Relaxed crystal structures

Hf3Al3C5 (P63/mmc), relaxed in r2SCAN:
{"group": "P6_3/mmc", "cell": {"a": 3.319, "c": 27.392}, "sites": [["Hf", "2a", 0, 0, 0], ["Hf", "4f", "1/3", "2/3", 0.5944], ["Al", "2b", 0, 0, 0.25], ["Al", "4f", "1/3", "2/3", 0.1765], ["C", "2c", "1/3", "2/3", 0.25], ["C", "4e", 0, 0, 0.151], ["C", "4f", "1/3", "2/3", 0.0497]]}

ScHf2Al3C5 (P63/mmc), no spin, relaxed in r2SCAN:
{"group": "P6_3/mmc", "cell": {"a": 3.328, "c": 27.493}, "sites": [["Sc", "2a", 0, 0, 0], ["Hf", "4f", "1/3", "2/3", 0.5945], ["Al", "2b", 0, 0, 0.25], ["Al", "4f", "1/3", "2/3", 0.1768], ["C", "2c", "1/3", "2/3", 0.25], ["C", "4e", 0, 0, 0.1514], ["C", "4f", "1/3", "2/3", 0.0518]]}

Nb3Mo3Al2 (R32), relaxed in r2SCAN:
{"group": "R32", "cell": {"a": 7.172, "c": 8.741}, "sites": [["Nb", "9d", 0.7473, 0, 0], ["Mo", "9e", 0.2508, 0, 0.5], ["Al", "6c", 0, 0, 0.2526]]}

Hf2MoAl3 (R-3m), relaxed in r2SCAN:
{"group": "R-3m", "cell": {"a": 5.264, "c": 13.078}, "sites": [["Hf", "6c", 0, 0, 0.3715], ["Mo", "3a", 0, 0, 0], ["Al", "9d", 0.5, 0, 0.5]]}

Hf2MoAl3 (P63/mmc), relaxed in r2SCAN:
{"group": "P6_3/mmc", "cell": {"a": 5.245, "c": 8.814}, "sites": [["Hf", "4f", "1/3", "2/3", 0.0508], ["Mo", "2a", 0, 0, 0], ["Al", "6h", 0.8335, 0.667, 0.25]]}

YMo2Al4 (I4/mmm), relaxed in r2SCAN:
{"group": "I4/mmm", "cell": {"a": 6.717, "c": 5.337}, "sites": [["Y", "2a", 0, 0, 0], ["Mo", "4d", 0, 0.5, 0.25], ["Al", "8h", 0.306, 0.306, 0]]}
